Relaxed surfaces of SnBeCs2Te4 (Fddd)

Miller indices refer to the conventional cell with roughly a = 6.7 Å, b = 14.7 Å, c = 26.6 Å. A slab's termination, or an adsorbate's site, needn't be the most stable one. Unless it was free, the lattice is the bulk crystal's, which may come from another functional.

A (001) slab (2 Be, 4 Cs, 2 Sn and 8 Te atoms), relaxed in r2SCAN+rVV10:
16
Lattice="6.6705 0 0 3.3353 7.2782 0 0 0 26.5714" pbc="T T F"
Cs 2.501 1.82 8.265
Te 5.694 4.104 8.456
Te 9.315 6.813 8.456
Be 4.169 5.459 9.932
Sn 7.504 5.459 9.977
Te 2.687 4.084 11.441
Te 5.651 6.833 11.441
Cs 5.837 1.82 11.719
Cs 4.169 5.459 14.853
Te 4.355 0.445 15.13
Te 7.319 3.194 15.13
Sn 2.501 1.82 16.594
Be 5.837 1.82 16.639
Te 0.691 0.465 18.116
Te 4.312 3.174 18.116
Cs 7.504 5.459 18.306

A (011) slab (4 Be, 8 Cs, 4 Sn and 16 Te atoms), relaxed in r2SCAN+rVV10 with the first 8 atoms held:
32
Lattice="6.6705 0 0 0 15.1594 0 0 0 27.4483" pbc="T T F"
Te 1.002 5.496 12.451
Te 2.333 13.075 12.451
Cs 2.501 1.849 12.874
Cs 0.834 9.429 12.874
Cs 4.169 6.321 14.574
Cs 5.837 13.901 14.574
Te 5.668 2.675 14.997
Te 4.338 10.255 14.997
Cs 0.725 2.909 8.571
Te 1.058 6.813 8.627
Cs 2.61 10.489 8.571
Te 2.278 14.392 8.627
Te 4.016 4.216 10.017
Te 5.99 11.795 10.017
Sn 5.854 6.182 10.507
Sn 4.151 13.762 10.507
Be 2.521 6.166 10.558
Be 0.814 13.745 10.558
Te 5.98 0.513 11.175
Te 4.025 8.093 11.175
Te 2.645 0.078 16.274
Te 0.69 7.658 16.274
Sn 0.816 1.988 16.942
Be 4.149 2.005 16.89
Sn 2.519 9.568 16.942
Be 5.856 9.585 16.89
Te 2.655 3.955 17.432
Te 0.681 11.535 17.432
Te 5.613 1.358 18.821
Te 4.393 8.938 18.821
Cs 5.946 5.262 18.877
Cs 4.06 12.841 18.877

A (012) slab (6 Be, 12 Cs, 6 Sn and 24 Te atoms), relaxed in r2SCAN+rVV10 with the first 26 atoms held:
48
Lattice="6.6705 0 0 3.3353 19.7161 0 0 0 32.6942" pbc="T T F"
Be 2.501 13.444 12.665
Sn 5.837 13.444 12.665
Te 4 11.429 12.824
Te 2.333 6.249 13.099
Cs 7.504 17.325 13.812
Cs 2.501 2.391 13.973
Te 7.673 13.467 14.686
Te 6.005 8.287 14.961
Sn 4.169 6.272 15.12
Be 7.504 6.272 15.12
Te 6.005 4.258 15.279
Te 4.338 18.794 15.553
Cs 2.501 10.154 16.267
Cs 4.169 14.936 16.428
Te 2.333 6.296 17.141
Te 4 1.116 17.415
Be 5.837 18.817 17.574
Sn 9.172 18.817 17.574
Te 7.336 16.802 17.733
Te 5.668 11.623 18.008
Cs 0.834 2.982 18.721
Cs 5.837 7.765 18.882
Te 4.338 18.841 19.595
Te 2.67 13.661 19.87
Be 4.169 11.646 20.029
Sn 7.504 11.646 20.029
Te 5.642 0.917 8.221
Cs 9.318 16.908 9.316
Te 2.649 2.896 10.138
Sn 0.859 0.84 10.159
Be 4.19 0.87 10.217
Te 6.043 18.549 10.371
Te 7.69 13.443 10.657
Cs 5.869 4.48 11.334
Cs 7.441 9.797 11.792
Te 5.705 0.807 12.238
Te 4.004 15.461 12.624
Te 2.666 9.628 20.07
Te 4.301 4.567 20.456
Cs 5.9 15.292 20.903
Cs 4.136 0.894 21.36
Te 5.651 11.646 22.037
Te 7.298 6.54 22.323
Sn 2.476 4.534 22.535
Be 5.816 4.503 22.477
Te 0.686 2.477 22.556
Cs 4.023 8.182 23.378
Te 4.363 4.456 24.473

A (013) slab (6 Be, 12 Cs, 6 Sn and 24 Te atoms), relaxed in r2SCAN+rVV10 with the first 20 atoms held:
48
Lattice="6.6705 0 0 0 25.5653 0 0 0 27.9092" pbc="T T F"
Te 2.333 5.98 11.976
Te 4.338 18.763 11.976
Te 5.668 0.586 12.148
Te 1.002 13.369 12.148
Te 6.005 8.338 13.412
Te 0.665 21.121 13.412
Cs 2.501 2.362 13.574
Cs 4.169 15.145 13.574
Be 0.834 6.391 13.955
Sn 4.169 6.391 13.955
Sn 2.501 19.174 13.955
Be 5.837 19.174 13.955
Cs 2.501 10.421 14.335
Cs 4.169 23.203 14.335
Te 6.005 4.445 14.498
Te 0.665 17.227 14.498
Te 5.668 12.196 15.762
Te 1.002 24.979 15.762
Te 2.333 6.802 15.933
Te 4.338 19.585 15.933
Te 1.083 12.705 8.176
Te 5.587 25.488 8.176
Te 2.607 2.226 9.678
Te 4.064 15.009 9.678
Cs 0.803 9.339 9.974
Cs 5.868 22.122 9.974
Sn 0.806 0.228 10.092
Sn 5.864 13.011 10.092
Be 4.143 0.258 10.158
Be 2.528 13.041 10.158
Cs 5.828 4.007 10.553
Cs 0.842 16.79 10.553
Te 4.033 11.077 10.728
Te 2.638 23.86 10.728
Te 4.033 1.706 17.182
Te 2.638 14.488 17.182
Cs 5.828 8.775 17.356
Cs 0.842 21.558 17.356
Be 4.143 12.524 17.751
Sn 0.806 12.554 17.817
Be 2.528 25.307 17.751
Sn 5.864 25.337 17.817
Cs 0.803 3.443 17.935
Cs 5.868 16.226 17.935
Te 2.607 10.557 18.231
Te 4.064 23.339 18.231
Te 1.083 0.078 19.733
Te 5.587 12.86 19.733
